Relaxed point defects in SiO2 (C2/c)

Each is one defect in a periodic cell, named by the atoms that it adds and removes. Nearby atoms may have rearranged, and its site needn't be the most stable one. Unless it was free, the lattice is the bulk crystal's, which may come from another functional.

V in place of one Si atom (O48Si23V, charge +1), loosely relaxed in r2SCAN:
72
Lattice="0 -9.7343 0 5.4785 -4.8672 -6.7682 8.3071 0 6.8049" pbc="T T T"
O 5.42 -13.431 -5.552
O 5.338 -8.634 -5.509
Si 4.11 -9.583 -5.075
V 4.11 -4.685 -5.072
O 7.745 -14.264 -4.632
O 7.744 -9.379 -4.628
Si 8.215 -10.901 -4.395
Si 8.168 -6.077 -4.395
O 4.584 -10.526 -3.849
O 4.602 -5.698 -3.778
O 7.803 -11.382 -2.913
O 7.773 -6.521 -2.898
Si 4.21 -10.981 -2.347
Si 4.177 -6.139 -2.229
O 9.498 -13.258 -2.105
O 2.612 -10.844 -2.148
O 9.496 -8.399 -2.126
O 4.607 -7.668 -2.056
O 2.59 -5.942 -2.132
O 4.638 -2.792 -2.143
Si 8.261 -12.317 -1.674
Si 1.394 -9.888 -1.719
Si 8.262 -7.463 -1.674
O 11.916 -7.668 -1.286
O 11.887 -12.528 -1.202
O 5.003 -10.098 -1.241
O 7.029 -8.401 -1.221
O 4.997 -5.204 -1.215
O 7.026 -3.526 -1.243
Si 12.348 -6.139 -1.116
Si 12.316 -10.982 -0.999
Si 5.444 -8.569 -0.986
Si 5.437 -3.658 -1.023
O 1.88 -8.95 -0.488
O 8.749 -6.52 -0.451
O 1.826 -4.079 -0.451
O 8.719 -11.382 -0.435
O 11.93 -5.695 0.435
O 11.944 -10.527 0.503
O 5.053 -8.104 0.51
O 5.036 -3.197 0.464
Si 8.311 -10.901 1.048
Si 1.595 -8.469 1.009
Si 8.355 -6.077 1.047
Si 1.454 -3.624 1.053
O 1.986 -6.938 1.24
O 6.72 -11.041 1.257
O 8.782 -9.379 1.279
O 6.767 -6.216 1.255
O 8.777 -4.529 1.284
O 1.873 -2.081 1.275
Si 5.537 -7.142 1.722
Si 5.509 -2.274 1.702
O 9.173 -6.949 2.143
O 9.062 -11.805 2.18
O 11.187 -8.635 2.163
O 4.327 -6.175 2.167
O 11.102 -3.705 2.214
O 4.278 -1.349 2.167
Si 9.593 -8.491 2.367
Si 9.449 -3.603 2.413
O 5.994 -3.235 2.913
O 6.013 -8.065 2.958
O 9.218 -8.945 3.871
O 9.158 -4.084 3.909
Si 5.609 -8.526 4.445
Si 5.603 -3.701 4.409
O 6.047 -0.338 4.639
O 6.044 -5.231 4.664
Si 9.651 -5.021 5.139
O 8.456 -1.078 5.548
O 8.436 -5.982 5.568

V in place of one Si atom (O48Si23V, charge -1, atomic moments summing to 1.9 μB), loosely relaxed in r2SCAN:
72
Lattice="0 -9.7343 0 5.4785 -4.8672 -6.7682 8.3071 0 6.8049" pbc="T T T"
O 5.148 -13.459 -5.598
O 5.386 -8.628 -5.455
Si 4.146 -9.579 -5.064
O 7.868 -9.178 -4.535
O 7.856 -14.201 -4.412
Si 8.218 -10.765 -4.403
Si 8.179 -6.013 -4.341
O 4.543 -5.671 -3.864
O 4.612 -10.516 -3.838
O 7.834 -11.308 -2.916
O 7.789 -6.594 -2.875
Si 4.168 -11.005 -2.369
Si 4.199 -6.09 -2.353
O 2.558 -10.99 -2.286
O 9.521 -13.244 -2.107
O 9.495 -8.457 -2.058
O 4.627 -7.629 -2.123
O 2.619 -5.894 -2.093
O 4.655 -2.786 -2.126
Si 8.274 -12.303 -1.725
Si 8.241 -7.523 -1.649
Si 1.381 -4.978 -1.624
O 11.913 -12.496 -1.258
O 4.904 -10.075 -1.254
O 5.039 -5.213 -1.275
O 7.047 -3.516 -1.286
O 6.984 -8.441 -1.202
O 11.885 -7.64 -1.247
Si 12.362 -10.974 -0.99
Si 5.374 -8.548 -1.018
Si 12.326 -6.107 -0.994
Si 5.465 -3.677 -1.048
O 2.053 -9.024 -0.696
O 8.72 -11.406 -0.455
O 8.72 -6.567 -0.429
O 1.84 -4.01 -0.412
O 11.979 -10.507 0.504
O 4.991 -8.073 0.479
O 11.872 -5.712 0.501
O 5.092 -3.246 0.461
Si 8.332 -10.966 1.04
V 1.507 -8.384 0.972
Si 8.337 -6.119 1.07
Si 1.499 -3.54 1.103
O 8.814 -9.437 1.213
O 1.915 -6.57 1.19
O 6.739 -11.086 1.271
O 6.746 -6.257 1.253
O 8.724 -4.58 1.339
O 1.864 -1.98 1.292
Si 5.491 -7.151 1.713
Si 12.351 -4.728 1.71
Si 5.515 -2.313 1.714
O 9.092 -11.873 2.145
O 11.189 -8.665 2.165
O 9.136 -7.024 2.151
O 4.339 -6.142 2.198
O 11.089 -3.853 2.216
O 4.287 -1.403 2.178
Si 9.586 -8.562 2.339
Si 9.517 -3.67 2.423
O 5.98 -8.109 2.922
O 5.978 -3.258 2.944
O 9.14 -9.093 3.784
O 9.152 -4.071 3.943
Si 5.627 -8.535 4.437
Si 5.608 -3.69 4.456
O 6.084 -5.211 4.687
O 6.065 -0.332 4.676
Si 9.699 -9.976 5.034
O 8.476 -5.959 5.591
O 8.441 -1.115 5.572

V in place of one Si atom (O48Si23V, charge -3, atomic moments summing to 1.8 μB), loosely relaxed in r2SCAN:
72
Lattice="0 -9.7343 0 5.4785 -4.8672 -6.7682 8.3071 0 6.8049" pbc="T T T"
O 5.367 -13.489 -5.838
O 5.377 -8.709 -5.403
Si 4.242 -4.613 -5.201
Si 4.134 -9.652 -5.017
O 7.781 -14.185 -4.59
O 7.908 -9.247 -4.62
Si 8.135 -10.87 -4.504
Si 8.101 -5.969 -4.394
O 4.623 -5.464 -3.862
O 4.514 -10.623 -3.802
O 7.777 -11.321 -2.978
O 7.797 -6.509 -2.887
O 4.742 -7.572 -2.356
Si 4.243 -6.064 -2.423
Si 4.083 -11.021 -2.289
O 2.486 -10.911 -2.17
Si 10.913 -8.575 -2.241
O 2.645 -5.87 -2.159
O 9.451 -13.181 -2.032
O 9.333 -8.471 -2.015
O 4.495 -2.838 -2.043
Si 8.18 -12.239 -1.738
Si 8.002 -7.576 -1.688
Si 1.393 -4.964 -1.721
Si 1.283 -9.934 -1.524
O 6.773 -8.538 -1.469
O 6.967 -3.458 -1.278
O 11.877 -12.501 -1.204
O 4.949 -10.161 -1.248
O 11.685 -7.665 -1.153
O 5.027 -5.24 -1.242
Si 12.338 -10.974 -1.005
Si 5.061 -8.513 -0.983
Si 12.248 -6.154 -0.98
Si 5.395 -3.693 -1.018
O 8.583 -11.288 -0.489
O 3.441 -8.337 -0.475
O 1.759 -4.023 -0.459
O 8.392 -6.671 -0.372
V 1.854 -8.454 0.414
O 12.019 -10.536 0.503
O 5.596 -8.006 0.51
O 11.953 -5.73 0.543
O 5.078 -3.31 0.519
Si 8.277 -10.948 1.05
O 1.754 -6.624 1.143
Si 8.321 -6.12 1.13
Si 1.476 -3.603 1.091
O 8.923 -4.621 1.22
O 8.731 -9.433 1.326
O 1.811 -2.049 1.299
O 6.716 -11.163 1.37
O 6.801 -6.027 1.666
Si 5.587 -7.106 1.799
Si 5.444 -2.341 1.76
O 9.15 -11.893 2.023
O 11.249 -3.709 2.05
O 9.191 -7.035 2.147
O 4.264 -6.258 2.125
O 4.219 -1.399 2.121
O 11.16 -8.744 2.165
Si 9.675 -3.655 2.292
Si 9.573 -8.582 2.433
O 5.958 -8.097 3.032
O 5.847 -3.258 3.032
O 9.281 -4.052 3.808
O 9.165 -9.019 3.909
Si 5.55 -8.53 4.518
O 5.938 -5.228 4.748
O 5.897 -0.345 4.777
O 8.302 -1.278 5.34
O 8.417 -5.899 5.406

V in place of one Si atom (O48Si23V, charge -2, atomic moments summing to 2.6 μB), loosely relaxed in r2SCAN:
72
Lattice="0 -9.7343 0 5.4785 -4.8672 -6.7682 8.3071 0 6.8049" pbc="T T T"
O 5.362 -8.72 -5.498
O 5.487 -12.871 -5.449
Si 4.103 -9.626 -5.065
O 7.805 -9.394 -4.664
O 7.681 -14.253 -4.634
Si 8.078 -6.054 -4.416
O 4.563 -10.469 -3.774
O 4.813 -5.848 -3.83
O 7.898 -11.375 -2.951
O 7.8 -6.562 -2.904
Si 4.258 -6.135 -2.406
Si 4.138 -10.979 -2.31
O 2.648 -5.931 -2.17
O 9.526 -13.245 -2.074
O 2.548 -10.845 -2.078
O 9.509 -8.453 -2.104
O 4.607 -2.768 -2.108
O 4.556 -7.681 -1.97
Si 8.268 -12.315 -1.683
Si 8.265 -7.505 -1.676
O 7.017 -8.446 -1.252
O 7.01 -3.511 -1.295
O 11.916 -12.553 -1.2
O 4.947 -10.099 -1.185
O 4.994 -5.235 -1.225
Si 5.413 -3.697 -1.07
Si 12.367 -11.013 -1.004
Si 5.419 -8.566 -0.959
Si 12.226 -6.187 -0.995
O 8.728 -6.562 -0.451
O 1.824 -4.1 -0.479
O 8.645 -11.383 -0.41
O 1.849 -8.965 -0.429
O 11.58 -5.972 0.407
O 5.023 -3.224 0.425
O 11.948 -10.499 0.462
O 5.171 -8.078 0.565
Si 1.499 -8.348 1.049
Si 1.459 -3.662 1.028
Si 8.202 -10.919 1.082
O 2.375 -6.973 1.148
Si 8.474 -6.048 1.063
O 6.593 -10.993 1.201
O 8.72 -9.405 1.312
O 6.873 -6.177 1.302
O 8.907 -4.52 1.286
O 1.858 -2.12 1.256
V 12.38 -4.581 1.612
Si 5.426 -2.276 1.661
Si 5.643 -7.097 1.76
O 4.196 -1.356 2.119
O 11.147 -8.724 2.165
O 9.173 -6.998 2.17
O 4.49 -6.076 2.248
O 8.77 -11.844 2.253
Si 2.877 -6.029 2.335
O 11.102 -3.215 2.279
Si 9.571 -8.538 2.4
Si 9.582 -3.518 2.42
O 5.886 -3.28 2.842
O 6.05 -8.056 2.994
O 9.186 -8.98 3.903
O 9.132 -4.126 3.871
Si 5.621 -3.757 4.362
Si 5.643 -8.573 4.47
O 6.062 -5.293 4.634
O 6.049 -0.386 4.594
Si 9.698 -5.04 5.07
Si 9.621 -9.895 5.177
O 6.526 -2.87 5.33
O 8.475 -6 5.534
O 8.363 -1.058 5.622

V in place of one Si atom (O48Si23V, atomic moments summing to 0.9 μB), loosely relaxed in r2SCAN:
72
Lattice="0 -9.7343 0 5.4785 -4.8672 -6.7682 8.3071 0 6.8049" pbc="T T T"
O 5.4 -13.326 -5.707
O 5.341 -8.659 -5.514
O 7.687 -14.267 -4.652
O 7.749 -9.398 -4.634
Si 8.233 -10.92 -4.41
Si 8.136 -6.064 -4.408
O 4.592 -10.527 -3.848
O 4.664 -5.716 -3.762
O 7.82 -11.404 -2.925
O 7.774 -6.516 -2.902
Si 4.207 -10.988 -2.351
Si 4.183 -6.13 -2.275
O 2.609 -10.86 -2.163
O 9.497 -13.28 -2.113
O 9.497 -8.395 -2.121
O 2.585 -5.941 -2.144
O 4.655 -2.788 -2.137
O 4.582 -7.669 -2.033
Si 8.26 -12.341 -1.678
Si 1.396 -9.898 -1.713
Si 8.259 -7.457 -1.678
O 11.935 -7.668 -1.314
O 11.865 -12.523 -1.213
O 4.999 -10.097 -1.245
O 7.023 -8.395 -1.234
O 4.968 -5.214 -1.191
O 7.024 -3.548 -1.242
Si 12.337 -6.129 -1.075
Si 12.314 -10.988 -1.001
Si 5.434 -8.564 -0.987
Si 5.429 -3.677 -1.024
O 1.938 -8.971 -0.503
O 8.743 -6.515 -0.454
O 1.824 -4.091 -0.458
O 8.697 -11.403 -0.432
O 11.859 -5.716 0.412
O 11.932 -10.528 0.497
O 5.083 -8.106 0.521
O 5.027 -3.192 0.458
Si 1.54 -8.46 0.974
Si 1.454 -3.643 1.047
Si 8.29 -10.919 1.055
Si 8.385 -6.064 1.053
O 6.692 -11.027 1.247
O 2.044 -6.952 1.214
O 8.775 -9.397 1.276
O 6.791 -6.201 1.262
O 8.836 -4.533 1.296
O 1.873 -2.104 1.271
Si 12.415 -9.597 1.727
Si 5.56 -7.131 1.722
V 12.415 -4.644 1.727
Si 5.484 -2.263 1.696
O 9.171 -6.971 2.141
O 9.004 -11.818 2.197
O 11.181 -8.66 2.163
O 4.353 -6.161 2.173
O 4.252 -1.335 2.154
Si 9.589 -8.51 2.366
Si 9.503 -3.593 2.44
O 11.122 -3.595 2.362
O 5.963 -3.237 2.898
O 6.019 -8.059 2.96
O 9.216 -8.959 3.87
O 9.099 -4.104 3.915
Si 5.614 -8.544 4.442
Si 5.607 -3.696 4.405
O 6.071 -0.348 4.61
O 6.043 -5.229 4.662
Si 9.645 -5.031 5.125
O 8.434 -5.995 5.575
O 8.456 -1.076 5.553
